Relaxed structures from a DFT study of an adlayer of CH3C on N-terminated ε-TaN(10-11)

They can include metastable forms and reference structures, such as a clean host or a free molecule. Learned potentials proposed many of the starting structures, and made any amorphous part.

A slab (C12H18N48Ta48), relaxed in rev-vdW-DF2 with the first 56 atoms held:
126
Lattice="10.7408 0 0 0 10.4199 0 0 0 25" pbc="T T F"
N 3.712 1.023 6
N 9.083 3.628 6
N 3.712 6.233 6
N 9.083 8.838 6
Ta 5.541 0 6.553
Ta 0.17 2.605 6.553
Ta 5.541 5.21 6.553
Ta 0.17 7.815 6.553
Ta 2.224 0 6.961
N 7.594 0.559 6.961
Ta 7.594 2.605 6.961
N 2.224 3.164 6.961
Ta 2.224 5.21 6.961
N 7.594 5.769 6.961
Ta 7.594 7.815 6.961
N 2.224 8.374 6.961
Ta 9.648 0 7.369
Ta 4.277 2.605 7.369
Ta 9.648 5.21 7.369
Ta 4.277 7.815 7.369
N 0.735 1.023 7.922
N 6.106 3.628 7.922
N 0.735 6.233 7.922
N 6.106 8.838 7.922
N 5.292 1.023 8.447
N 10.662 3.628 8.447
N 5.292 6.233 8.447
N 10.662 8.838 8.447
Ta 7.12 0 9
Ta 1.75 2.605 9
Ta 7.12 5.21 9
Ta 1.75 7.815 9
Ta 3.803 0 9.408
N 9.174 0.559 9.408
Ta 9.174 2.605 9.408
N 3.803 3.164 9.408
Ta 3.803 5.21 9.408
N 9.174 5.769 9.408
Ta 9.174 7.815 9.408
N 3.803 8.374 9.408
Ta 0.486 0 9.816
Ta 5.857 2.605 9.816
Ta 0.486 5.21 9.816
Ta 5.857 7.815 9.816
N 2.315 1.023 10.369
N 7.685 3.628 10.369
N 2.315 6.233 10.369
N 7.685 8.838 10.369
N 6.872 1.023 10.894
N 1.501 3.628 10.894
N 6.872 6.233 10.894
N 1.501 8.838 10.894
Ta 8.7 0 11.447
Ta 3.33 2.605 11.447
Ta 8.7 5.21 11.447
Ta 3.33 7.815 11.447
Ta 0.013 7.805 11.848
N 0.017 0.557 11.874
Ta 0.006 2.599 11.88
N 5.388 3.168 11.875
Ta 5.381 5.204 11.86
N 0.006 5.766 11.864
N 5.378 8.367 11.865
Ta 5.376 10.414 11.874
Ta 7.432 7.833 12.249
Ta 2.077 0.02 12.262
Ta 7.436 2.617 12.279
Ta 2.049 5.218 12.264
N 3.912 1.042 12.828
N 9.277 3.641 12.835
N 3.906 6.23 12.818
N 9.287 8.839 12.808
N 8.415 6.252 13.241
N 3.062 8.835 13.244
N 8.419 1.008 13.269
N 3.034 3.63 13.265
Ta 4.891 2.592 13.99
Ta 10.264 5.183 13.986
Ta 4.941 7.753 13.981
Ta 10.311 10.367 13.988
N 1.643 0.527 14.311
N 6.994 3.214 14.335
N 1.584 5.828 14.302
Ta 1.562 7.855 14.326
N 6.978 8.365 14.29
Ta 6.898 0.003 14.361
Ta 1.551 2.591 14.394
Ta 6.966 5.248 14.364
Ta 9.055 2.413 14.724
Ta 3.605 5.142 14.671
Ta 8.98 7.75 14.663
Ta 3.688 10.232 14.716
N 5.338 6.079 15.173
N 10.698 8.696 15.172
N 5.326 1.123 15.283
N 10.697 3.721 15.277
C 8.709 0.391 15.602
C 3.397 3.214 15.623
C 8.765 5.819 15.602
C 3.337 8.2 15.567
C 5.322 0.008 16.113
C 0.004 2.604 16.106
C 3.434 7.689 16.992
C 8.95 10.357 17.029
C 3.66 3.047 17.114
C 8.913 5.585 17.101
H 3.056 6.646 17.11
H 4.729 2.882 17.326
H 8.472 9.38 17.256
H 10.022 10.24 17.251
H 8.479 4.622 17.427
H 9.97 5.578 17.418
H 4.471 7.676 17.363
H 3.106 2.197 17.548
C 5.575 0.082 17.597
C 0.201 2.702 17.6
H 3.354 3.937 17.698
H 8.396 6.362 17.693
H 2.828 8.3 17.684
H 8.534 0.651 17.761
H 6.308 0.87 17.838
H 0.904 3.514 17.85
H 0.613 1.761 17.993
H 5.97 9.545 17.969
H 10.002 2.9 18.144
H 4.654 0.3 18.166

A slab (C14H21N48Ta48), relaxed in rev-vdW-DF2 with the first 56 atoms held:
131
Lattice="10.7408 0 0 0 10.4199 0 0 0 25" pbc="T T F"
N 3.712 1.023 6
N 9.083 3.628 6
N 3.712 6.233 6
N 9.083 8.838 6
Ta 5.541 0 6.553
Ta 0.17 2.605 6.553
Ta 5.541 5.21 6.553
Ta 0.17 7.815 6.553
Ta 2.224 0 6.961
N 7.594 0.559 6.961
Ta 7.594 2.605 6.961
N 2.224 3.164 6.961
Ta 2.224 5.21 6.961
N 7.594 5.769 6.961
Ta 7.594 7.815 6.961
N 2.224 8.374 6.961
Ta 9.648 0 7.369
Ta 4.277 2.605 7.369
Ta 9.648 5.21 7.369
Ta 4.277 7.815 7.369
N 0.735 1.023 7.922
N 6.106 3.628 7.922
N 0.735 6.233 7.922
N 6.106 8.838 7.922
N 5.292 1.023 8.447
N 10.662 3.628 8.447
N 5.292 6.233 8.447
N 10.662 8.838 8.447
Ta 7.12 0 9
Ta 1.75 2.605 9
Ta 7.12 5.21 9
Ta 1.75 7.815 9
Ta 3.803 0 9.408
N 9.174 0.559 9.408
Ta 9.174 2.605 9.408
N 3.803 3.164 9.408
Ta 3.803 5.21 9.408
N 9.174 5.769 9.408
Ta 9.174 7.815 9.408
N 3.803 8.374 9.408
Ta 0.486 0 9.816
Ta 5.857 2.605 9.816
Ta 0.486 5.21 9.816
Ta 5.857 7.815 9.816
N 2.315 1.023 10.369
N 7.685 3.628 10.369
N 2.315 6.233 10.369
N 7.685 8.838 10.369
N 6.872 1.023 10.894
N 1.501 3.628 10.894
N 6.872 6.233 10.894
N 1.501 8.838 10.894
Ta 8.7 0 11.447
Ta 3.33 2.605 11.447
Ta 8.7 5.21 11.447
Ta 3.33 7.815 11.447
Ta 5.386 5.193 11.836
N 0.016 0.561 11.9
Ta 0.012 2.6 11.862
N 5.378 3.156 11.86
N 0.009 5.761 11.858
Ta 0.002 7.808 11.868
N 5.391 8.379 11.863
Ta 5.371 10.418 11.881
Ta 2.07 5.228 12.243
Ta 2.056 0.002 12.296
Ta 7.421 2.609 12.265
Ta 7.448 7.831 12.251
N 9.283 3.618 12.823
N 3.931 6.245 12.776
N 9.262 8.838 12.817
N 3.887 1.032 12.879
N 8.435 6.221 13.233
N 8.403 1.032 13.267
N 3.065 3.657 13.259
N 3.064 8.832 13.268
Ta 4.905 2.595 14.009
Ta 10.325 5.157 13.971
Ta 4.972 7.756 13.964
Ta 10.165 10.354 14.012
N 6.957 3.219 14.303
Ta 6.934 5.241 14.303
N 1.603 5.762 14.265
Ta 1.517 7.804 14.346
N 7.023 8.331 14.296
N 1.425 0.596 14.361
Ta 6.914 10.4 14.37
Ta 1.668 2.674 14.455
Ta 8.973 2.551 14.684
Ta 3.622 5.215 14.663
Ta 9.049 7.585 14.71
Ta 3.721 10.229 14.758
N 10.739 3.487 15.168
N 5.366 6.115 15.157
N 5.335 1.123 15.286
N 10.684 8.895 15.309
C 8.736 0.606 15.635
C 2.11 0.836 15.644
C 3.615 3.388 15.644
C 8.676 5.544 15.56
C 3.355 8.127 15.556
C 10.688 7.73 16.079
C 5.493 10.405 16.081
C 1.372 0.791 16.954
H 0.449 1.392 16.956
H 8.323 3.908 17
C 8.722 4.953 16.955
C 3.579 7.697 16.995
C 8.85 0.338 17.127
C 3.916 3.16 17.108
H 3.068 6.741 17.244
H 4.646 7.553 17.228
H 1.105 10.179 17.232
H 3.89 2.091 17.367
H 4.927 3.522 17.37
H 9.745 4.897 17.362
H 9.738 10.166 17.383
H 7.976 10.204 17.496
C 5.513 0.031 17.589
C 0.177 7.646 17.566
H 2.024 1.192 17.744
H 8.905 1.267 17.729
H 8.095 5.524 17.663
H 3.179 8.44 17.707
H 3.2 3.676 17.774
H 0.412 6.607 17.838
H 1.02 8.27 17.9
H 4.504 0.135 18.024
H 6.116 0.88 17.952
H 5.942 9.522 17.993
H 10.029 7.946 18.15

A slab (C14H21N48Ta48), relaxed in rev-vdW-DF2 with the first 56 atoms held:
131
Lattice="10.7408 0 0 0 10.4199 0 0 0 25" pbc="T T F"
N 3.712 1.023 6
N 9.083 3.628 6
N 3.712 6.233 6
N 9.083 8.838 6
Ta 5.541 0 6.553
Ta 0.17 2.605 6.553
Ta 5.541 5.21 6.553
Ta 0.17 7.815 6.553
Ta 2.224 0 6.961
N 7.594 0.559 6.961
Ta 7.594 2.605 6.961
N 2.224 3.164 6.961
Ta 2.224 5.21 6.961
N 7.594 5.769 6.961
Ta 7.594 7.815 6.961
N 2.224 8.374 6.961
Ta 9.648 0 7.369
Ta 4.277 2.605 7.369
Ta 9.648 5.21 7.369
Ta 4.277 7.815 7.369
N 0.735 1.023 7.922
N 6.106 3.628 7.922
N 0.735 6.233 7.922
N 6.106 8.838 7.922
N 5.292 1.023 8.447
N 10.662 3.628 8.447
N 5.292 6.233 8.447
N 10.662 8.838 8.447
Ta 7.12 0 9
Ta 1.75 2.605 9
Ta 7.12 5.21 9
Ta 1.75 7.815 9
Ta 3.803 0 9.408
N 9.174 0.559 9.408
Ta 9.174 2.605 9.408
N 3.803 3.164 9.408
Ta 3.803 5.21 9.408
N 9.174 5.769 9.408
Ta 9.174 7.815 9.408
N 3.803 8.374 9.408
Ta 0.486 0 9.816
Ta 5.857 2.605 9.816
Ta 0.486 5.21 9.816
Ta 5.857 7.815 9.816
N 2.315 1.023 10.369
N 7.685 3.628 10.369
N 2.315 6.233 10.369
N 7.685 8.838 10.369
N 6.872 1.023 10.894
N 1.501 3.628 10.894
N 6.872 6.233 10.894
N 1.501 8.838 10.894
Ta 8.7 0 11.447
Ta 3.33 2.605 11.447
Ta 8.7 5.21 11.447
Ta 3.33 7.815 11.447
N 0.016 0.555 11.894
Ta 0.023 2.599 11.872
N 5.385 3.178 11.852
Ta 5.376 5.218 11.864
N 0.014 5.768 11.863
Ta 0.011 7.805 11.851
N 5.385 8.374 11.868
Ta 5.376 10.415 11.871
Ta 2.059 0.011 12.278
Ta 7.44 2.611 12.253
Ta 2.066 5.223 12.269
Ta 7.423 7.821 12.258
N 3.903 1.036 12.836
N 9.282 3.619 12.811
N 3.903 6.271 12.805
N 9.26 8.817 12.801
N 8.424 6.224 13.249
N 3.069 8.858 13.248
N 8.402 1.001 13.264
N 3.055 3.599 13.331
Ta 5.001 2.611 13.945
Ta 10.291 5.15 13.951
Ta 4.896 7.786 13.973
Ta 10.224 10.326 13.967
N 7.039 3.193 14.287
N 1.567 5.79 14.301
Ta 1.568 7.828 14.323
N 6.973 8.365 14.318
N 1.485 0.55 14.389
Ta 1.573 2.632 14.444
Ta 6.975 5.212 14.374
Ta 6.895 10.418 14.389
Ta 9.004 2.473 14.661
Ta 3.568 5.07 14.733
Ta 8.991 7.694 14.655
Ta 3.686 10.329 14.71
N 10.689 3.478 15.183
N 10.689 8.66 15.166
N 5.294 1.257 15.333
N 5.329 6.264 15.346
C 8.766 0.518 15.632
C 8.848 5.771 15.616
C 3.335 8.284 15.562
C 2.125 0.9 15.714
C 5.502 0.14 16.108
C 3.194 3.851 16.189
C 5.89 5.423 16.203
H 0.971 9.99 16.942
C 1.369 0.597 16.983
C 3.429 7.981 17.047
C 8.892 0.143 17.097
C 9.151 5.462 17.073
H 0.531 1.287 17.177
H 10.222 5.251 17.228
H 2.931 7.032 17.321
H 9.681 9.814 17.273
H 8.6 4.575 17.437
H 4.474 7.915 17.387
H 3.528 2.192 17.512
C 3.135 3.219 17.516
H 7.95 10.141 17.475
C 5.509 0.247 17.612
H 2.946 8.771 17.647
H 9.124 1.012 17.741
C 5.756 5.414 17.679
H 8.881 6.297 17.746
H 2.049 0.656 17.844
H 6.138 1.094 17.94
H 2.095 3.174 17.886
H 4.498 0.403 18.024
H 4.766 5.736 18.029
H 5.996 4.421 18.085
H 6.51 6.118 18.078
H 5.902 9.746 18.068
H 3.714 3.798 18.259

A slab (C14H21N48Ta48), relaxed in rev-vdW-DF2 with the first 56 atoms held:
131
Lattice="10.7408 0 0 0 10.4199 0 0 0 25" pbc="T T F"
N 3.712 1.023 6
N 9.083 3.628 6
N 3.712 6.233 6
N 9.083 8.838 6
Ta 5.541 0 6.553
Ta 0.17 2.605 6.553
Ta 5.541 5.21 6.553
Ta 0.17 7.815 6.553
Ta 2.224 0 6.961
N 7.594 0.559 6.961
Ta 7.594 2.605 6.961
N 2.224 3.164 6.961
Ta 2.224 5.21 6.961
N 7.594 5.769 6.961
Ta 7.594 7.815 6.961
N 2.224 8.374 6.961
Ta 9.648 0 7.369
Ta 4.277 2.605 7.369
Ta 9.648 5.21 7.369
Ta 4.277 7.815 7.369
N 0.735 1.023 7.922
N 6.106 3.628 7.922
N 0.735 6.233 7.922
N 6.106 8.838 7.922
N 5.292 1.023 8.447
N 10.662 3.628 8.447
N 5.292 6.233 8.447
N 10.662 8.838 8.447
Ta 7.12 0 9
Ta 1.75 2.605 9
Ta 7.12 5.21 9
Ta 1.75 7.815 9
Ta 3.803 0 9.408
N 9.174 0.559 9.408
Ta 9.174 2.605 9.408
N 3.803 3.164 9.408
Ta 3.803 5.21 9.408
N 9.174 5.769 9.408
Ta 9.174 7.815 9.408
N 3.803 8.374 9.408
Ta 0.486 0 9.816
Ta 5.857 2.605 9.816
Ta 0.486 5.21 9.816
Ta 5.857 7.815 9.816
N 2.315 1.023 10.369
N 7.685 3.628 10.369
N 2.315 6.233 10.369
N 7.685 8.838 10.369
N 6.872 1.023 10.894
N 1.501 3.628 10.894
N 6.872 6.233 10.894
N 1.501 8.838 10.894
Ta 8.7 0 11.447
Ta 3.33 2.605 11.447
Ta 8.7 5.21 11.447
Ta 3.33 7.815 11.447
Ta 0.011 7.802 11.845
N 0.012 0.553 11.868
Ta 0.006 2.595 11.87
N 5.388 3.166 11.87
Ta 5.374 5.207 11.88
N 0.013 5.767 11.869
N 5.378 8.371 11.861
Ta 5.374 10.415 11.872
Ta 2.071 0.021 12.256
Ta 7.445 2.621 12.266
Ta 2.061 5.222 12.277
Ta 7.429 7.827 12.252
N 3.911 1.044 12.822
N 9.284 3.639 12.822
N 3.904 6.247 12.833
N 9.284 8.832 12.804
N 3.055 8.844 13.243
N 8.424 1.003 13.258
N 3.045 3.619 13.273
N 8.408 6.237 13.256
Ta 4.909 2.588 14.002
Ta 10.254 5.18 13.991
Ta 4.902 7.79 13.999
Ta 10.306 10.355 13.982
N 1.619 0.525 14.297
N 7.017 3.172 14.292
N 1.599 5.808 14.319
Ta 1.571 7.843 14.333
N 6.975 8.402 14.273
Ta 6.908 0.018 14.351
Ta 1.534 2.588 14.381
Ta 6.931 5.213 14.39
Ta 9.044 2.407 14.712
Ta 3.662 5.051 14.726
Ta 8.965 7.745 14.661
Ta 3.66 10.273 14.716
N 10.693 8.68 15.164
N 5.341 1.137 15.309
N 10.685 3.721 15.281
N 5.329 6.346 15.297
C 8.708 0.391 15.596
C 3.294 3.072 15.631
C 8.773 5.82 15.618
C 3.275 8.298 15.598
C 5.266 0.033 16.132
C 10.718 2.607 16.105
C 5.374 5.229 16.11
C 8.951 10.341 17.017
C 3.505 2.742 17.098
C 9.043 5.671 17.11
C 3.34 7.9 17.062
H 8.478 9.359 17.234
H 10.024 10.223 17.235
H 4.574 2.662 17.346
H 10.117 5.543 17.322
H 2.981 6.87 17.258
H 3.023 1.796 17.406
H 8.519 4.804 17.549
H 4.365 7.959 17.459
C 5.622 0.059 17.593
C 0.149 2.701 17.602
C 5.618 5.317 17.597
H 8.705 6.552 17.689
H 2.708 8.562 17.681
H 8.535 0.625 17.759
H 6.315 0.884 17.821
H 3.086 3.525 17.755
H 6.275 6.171 17.834
H 0.845 3.513 17.87
H 6.099 9.536 17.901
H 0.551 1.76 18.002
H 6.102 4.401 17.965
H 9.937 2.899 18.124
H 4.725 0.188 18.224
H 4.685 5.444 18.172

A slab (C14H21N48Ta48), relaxed in rev-vdW-DF2 with the first 56 atoms held:
131
Lattice="10.7408 0 0 0 10.4199 0 0 0 25" pbc="T T F"
N 3.712 1.023 6
N 9.083 3.628 6
N 3.712 6.233 6
N 9.083 8.838 6
Ta 5.541 0 6.553
Ta 0.17 2.605 6.553
Ta 5.541 5.21 6.553
Ta 0.17 7.815 6.553
Ta 2.224 0 6.961
N 7.594 0.559 6.961
Ta 7.594 2.605 6.961
N 2.224 3.164 6.961
Ta 2.224 5.21 6.961
N 7.594 5.769 6.961
Ta 7.594 7.815 6.961
N 2.224 8.374 6.961
Ta 9.648 0 7.369
Ta 4.277 2.605 7.369
Ta 9.648 5.21 7.369
Ta 4.277 7.815 7.369
N 0.735 1.023 7.922
N 6.106 3.628 7.922
N 0.735 6.233 7.922
N 6.106 8.838 7.922
N 5.292 1.023 8.447
N 10.662 3.628 8.447
N 5.292 6.233 8.447
N 10.662 8.838 8.447
Ta 7.12 0 9
Ta 1.75 2.605 9
Ta 7.12 5.21 9
Ta 1.75 7.815 9
Ta 3.803 0 9.408
N 9.174 0.559 9.408
Ta 9.174 2.605 9.408
N 3.803 3.164 9.408
Ta 3.803 5.21 9.408
N 9.174 5.769 9.408
Ta 9.174 7.815 9.408
N 3.803 8.374 9.408
Ta 0.486 0 9.816
Ta 5.857 2.605 9.816
Ta 0.486 5.21 9.816
Ta 5.857 7.815 9.816
N 2.315 1.023 10.369
N 7.685 3.628 10.369
N 2.315 6.233 10.369
N 7.685 8.838 10.369
N 6.872 1.023 10.894
N 1.501 3.628 10.894
N 6.872 6.233 10.894
N 1.501 8.838 10.894
Ta 8.7 0 11.447
Ta 3.33 2.605 11.447
Ta 8.7 5.21 11.447
Ta 3.33 7.815 11.447
Ta 5.386 5.193 11.836
N 0.016 0.561 11.901
Ta 0.012 2.6 11.861
N 5.378 3.156 11.86
N 0.009 5.761 11.858
Ta 0.002 7.808 11.868
N 5.391 8.379 11.863
Ta 5.371 10.418 11.881
Ta 2.07 5.228 12.243
Ta 2.056 0.002 12.296
Ta 7.421 2.609 12.265
Ta 7.448 7.832 12.251
N 9.283 3.618 12.823
N 3.931 6.245 12.775
N 9.262 8.837 12.817
N 3.886 1.032 12.879
N 8.435 6.221 13.233
N 8.403 1.032 13.267
N 3.065 3.657 13.259
N 3.064 8.832 13.269
Ta 4.904 2.596 14.009
Ta 10.325 5.158 13.97
Ta 4.973 7.756 13.964
Ta 10.164 10.354 14.012
N 6.956 3.219 14.302
Ta 6.934 5.241 14.303
N 1.603 5.762 14.265
Ta 1.517 7.804 14.347
N 7.023 8.331 14.296
N 1.423 0.596 14.36
Ta 6.915 10.401 14.371
Ta 1.667 2.675 14.455
Ta 8.972 2.553 14.684
Ta 3.622 5.216 14.663
Ta 9.049 7.584 14.71
Ta 3.723 10.228 14.759
N 10.739 3.488 15.167
N 5.366 6.115 15.158
N 5.335 1.123 15.286
N 10.681 8.895 15.309
C 8.737 0.61 15.636
C 2.109 0.834 15.641
C 3.613 3.389 15.644
C 8.676 5.545 15.56
C 3.355 8.125 15.556
C 10.692 7.728 16.078
C 5.493 10.406 16.082
C 1.373 0.79 16.953
H 0.452 1.392 16.957
H 8.335 3.897 16.993
C 8.717 4.95 16.953
C 3.58 7.693 16.995
C 8.854 0.351 17.128
C 3.912 3.162 17.108
H 3.067 6.738 17.244
H 4.646 7.548 17.228
H 1.105 10.178 17.23
H 3.895 2.093 17.368
H 4.919 3.533 17.374
H 9.735 4.91 17.372
H 9.737 10.172 17.385
H 7.976 10.23 17.507
C 5.512 0.034 17.59
C 0.174 7.646 17.566
H 2.028 1.187 17.742
H 8.921 1.284 17.723
H 8.072 5.508 17.655
H 3.182 8.437 17.708
H 3.19 3.672 17.771
H 0.413 6.609 17.841
H 1.014 8.274 17.903
H 4.503 0.137 18.026
H 6.112 0.886 17.953
H 5.943 9.527 17.996
H 10.023 7.944 18.146

A slab (C16H24N48Ta48), relaxed in rev-vdW-DF2 with the first 56 atoms held:
136
Lattice="10.7408 0 0 0 10.4199 0 0 0 25" pbc="T T F"
N 3.712 1.023 6
N 9.083 3.628 6
N 3.712 6.233 6
N 9.083 8.838 6
Ta 5.541 0 6.553
Ta 0.17 2.605 6.553
Ta 5.541 5.21 6.553
Ta 0.17 7.815 6.553
Ta 2.224 0 6.961
N 7.594 0.559 6.961
Ta 7.594 2.605 6.961
N 2.224 3.164 6.961
Ta 2.224 5.21 6.961
N 7.594 5.769 6.961
Ta 7.594 7.815 6.961
N 2.224 8.374 6.961
Ta 9.648 0 7.369
Ta 4.277 2.605 7.369
Ta 9.648 5.21 7.369
Ta 4.277 7.815 7.369
N 0.735 1.023 7.922
N 6.106 3.628 7.922
N 0.735 6.233 7.922
N 6.106 8.838 7.922
N 5.292 1.023 8.447
N 10.662 3.628 8.447
N 5.292 6.233 8.447
N 10.662 8.838 8.447
Ta 7.12 0 9
Ta 1.75 2.605 9
Ta 7.12 5.21 9
Ta 1.75 7.815 9
Ta 3.803 0 9.408
N 9.174 0.559 9.408
Ta 9.174 2.605 9.408
N 3.803 3.164 9.408
Ta 3.803 5.21 9.408
N 9.174 5.769 9.408
Ta 9.174 7.815 9.408
N 3.803 8.374 9.408
Ta 0.486 0 9.816
Ta 5.857 2.605 9.816
Ta 0.486 5.21 9.816
Ta 5.857 7.815 9.816
N 2.315 1.023 10.369
N 7.685 3.628 10.369
N 2.315 6.233 10.369
N 7.685 8.838 10.369
N 6.872 1.023 10.894
N 1.501 3.628 10.894
N 6.872 6.233 10.894
N 1.501 8.838 10.894
Ta 8.7 0 11.447
Ta 3.33 2.605 11.447
Ta 8.7 5.21 11.447
Ta 3.33 7.815 11.447
N 0.013 0.557 11.864
Ta 0.004 2.597 11.868
N 5.384 3.163 11.865
Ta 5.374 5.203 11.87
N 0.013 5.767 11.864
Ta 0.004 7.807 11.868
N 5.384 8.372 11.865
Ta 5.375 10.412 11.87
Ta 2.07 0.015 12.26
Ta 7.441 2.621 12.262
Ta 2.07 5.226 12.26
Ta 7.441 7.831 12.261
N 3.912 1.036 12.82
N 9.283 3.64 12.819
N 3.911 6.245 12.82
N 9.283 8.85 12.819
N 8.417 1.01 13.261
N 3.047 3.614 13.261
N 8.417 6.22 13.261
N 3.047 8.824 13.261
Ta 4.903 2.58 13.998
Ta 10.273 5.184 13.997
Ta 4.904 7.79 13.998
Ta 10.274 10.394 13.997
N 1.623 0.563 14.278
N 6.995 3.172 14.28
N 1.623 5.772 14.277
N 6.995 8.38 14.28
Ta 6.923 -0.001 14.369
Ta 1.548 2.602 14.369
Ta 6.923 5.21 14.369
Ta 1.548 7.811 14.37
Ta 9.027 2.446 14.712
Ta 3.651 5.052 14.712
Ta 9.027 7.657 14.713
Ta 3.653 10.261 14.712
N 5.335 1.13 15.303
N 10.701 3.736 15.299
N 5.336 6.34 15.304
N 10.702 8.946 15.299
C 8.66 0.466 15.622
C 3.291 3.064 15.62
C 8.66 5.678 15.622
C 3.292 8.272 15.62
C 5.253 0.039 16.136
C 10.656 2.636 16.126
C 5.25 5.25 16.137
C 10.655 7.845 16.126
C 8.888 0.121 17.083
C 3.514 2.723 17.082
C 8.887 5.331 17.083
C 3.516 7.933 17.082
H 9.96 0.076 17.323
H 4.585 2.679 17.328
H 9.959 5.284 17.323
H 4.587 7.887 17.328
H 3.07 1.755 17.38
H 8.444 4.362 17.379
H 3.07 6.966 17.382
H 8.445 9.572 17.38
C 5.6 0.084 17.6
C 0.225 2.695 17.599
C 5.6 5.293 17.601
C 0.226 7.904 17.599
H 3.067 3.482 17.747
H 3.072 8.694 17.747
H 6.25 0.942 17.829
H 8.445 0.878 17.752
H 0.871 3.555 17.834
H 8.444 6.088 17.753
H 6.25 6.152 17.83
H 0.871 8.764 17.834
H 0.736 1.78 17.932
H 6.117 4.375 17.915
H 0.737 6.989 17.931
H 6.116 9.585 17.916
H 4.693 0.171 18.223
H 10.047 2.788 18.204
H 4.694 5.378 18.226
H 10.048 7.996 18.205

A slab (C16H24N48Ta48), relaxed in rev-vdW-DF2 with the first 56 atoms held:
136
Lattice="10.7408 0 0 0 10.4199 0 0 0 25" pbc="T T F"
N 3.712 1.023 6
N 9.083 3.628 6
N 3.712 6.233 6
N 9.083 8.838 6
Ta 5.541 0 6.553
Ta 0.17 2.605 6.553
Ta 5.541 5.21 6.553
Ta 0.17 7.815 6.553
Ta 2.224 0 6.961
N 7.594 0.559 6.961
Ta 7.594 2.605 6.961
N 2.224 3.164 6.961
Ta 2.224 5.21 6.961
N 7.594 5.769 6.961
Ta 7.594 7.815 6.961
N 2.224 8.374 6.961
Ta 9.648 0 7.369
Ta 4.277 2.605 7.369
Ta 9.648 5.21 7.369
Ta 4.277 7.815 7.369
N 0.735 1.023 7.922
N 6.106 3.628 7.922
N 0.735 6.233 7.922
N 6.106 8.838 7.922
N 5.292 1.023 8.447
N 10.662 3.628 8.447
N 5.292 6.233 8.447
N 10.662 8.838 8.447
Ta 7.12 0 9
Ta 1.75 2.605 9
Ta 7.12 5.21 9
Ta 1.75 7.815 9
Ta 3.803 0 9.408
N 9.174 0.559 9.408
Ta 9.174 2.605 9.408
N 3.803 3.164 9.408
Ta 3.803 5.21 9.408
N 9.174 5.769 9.408
Ta 9.174 7.815 9.408
N 3.803 8.374 9.408
Ta 0.486 0 9.816
Ta 5.857 2.605 9.816
Ta 0.486 5.21 9.816
Ta 5.857 7.815 9.816
N 2.315 1.023 10.369
N 7.685 3.628 10.369
N 2.315 6.233 10.369
N 7.685 8.838 10.369
N 6.872 1.023 10.894
N 1.501 3.628 10.894
N 6.872 6.233 10.894
N 1.501 8.838 10.894
Ta 8.7 0 11.447
Ta 3.33 2.605 11.447
Ta 8.7 5.21 11.447
Ta 3.33 7.815 11.447
N 5.383 3.175 11.842
N 0.014 0.553 11.897
Ta 0.022 2.597 11.865
Ta 5.377 5.216 11.854
N 0.014 5.766 11.855
Ta 0.001 7.808 11.868
N 5.392 8.376 11.871
Ta 5.376 10.412 11.873
Ta 7.436 2.612 12.246
Ta 2.053 0.003 12.286
Ta 2.076 5.227 12.253
Ta 7.434 7.824 12.269
N 3.901 1.032 12.837
N 9.286 3.615 12.804
N 3.911 6.271 12.795
N 9.256 8.832 12.819
N 8.396 1.008 13.268
N 3.065 3.602 13.321
N 8.432 6.211 13.252
N 3.066 8.844 13.26
Ta 4.999 2.601 13.934
Ta 10.308 5.153 13.957
Ta 4.889 7.79 13.977
Ta 10.189 10.35 14
N 7.015 3.19 14.266
Ta 6.938 5.211 14.345
N 1.581 5.751 14.25
N 6.989 8.345 14.335
N 1.474 0.591 14.379
Ta 1.58 2.66 14.44
Ta 1.525 7.808 14.356
Ta 6.907 10.399 14.407
Ta 8.98 2.521 14.664
Ta 3.554 5.08 14.723
Ta 9.045 7.601 14.714
Ta 3.676 10.325 14.706
N 10.694 3.496 15.177
N 5.286 1.26 15.328
N 5.307 6.266 15.339
N 10.677 8.907 15.301
C 8.731 0.598 15.642
C 8.738 5.602 15.6
C 3.325 8.272 15.579
C 2.134 0.928 15.698
C 5.506 0.155 16.11
C 0.002 7.752 16.078
C 3.146 3.892 16.195
C 5.846 5.389 16.175
C 1.383 0.71 16.985
C 8.957 5.1 17.013
H 0.914 10.14 16.974
C 8.863 0.39 17.14
C 3.534 8.021 17.059
H 0.598 1.457 17.186
H 8.413 4.154 17.218
H 10.02 4.898 17.216
H 4.601 7.93 17.316
H 3.021 7.107 17.408
H 9.695 10.145 17.407
C 3.072 3.295 17.537
C 5.484 0.288 17.612
H 3.512 2.287 17.576
C 0.162 7.71 17.579
H 7.949 10.371 17.561
H 9.035 1.337 17.691
C 5.713 5.379 17.654
H 3.138 8.855 17.666
H 2.083 0.73 17.832
H 8.607 5.823 17.771
H 6.08 1.162 17.93
H 2.025 3.214 17.881
H 0.453 6.695 17.884
H 0.947 8.393 17.936
H 4.462 0.426 18.002
H 4.722 5.702 17.999
H 5.952 4.388 18.062
H 6.46 6.088 18.054
H 9.973 7.963 18.121
H 5.895 9.81 18.096
H 3.601 3.919 18.279
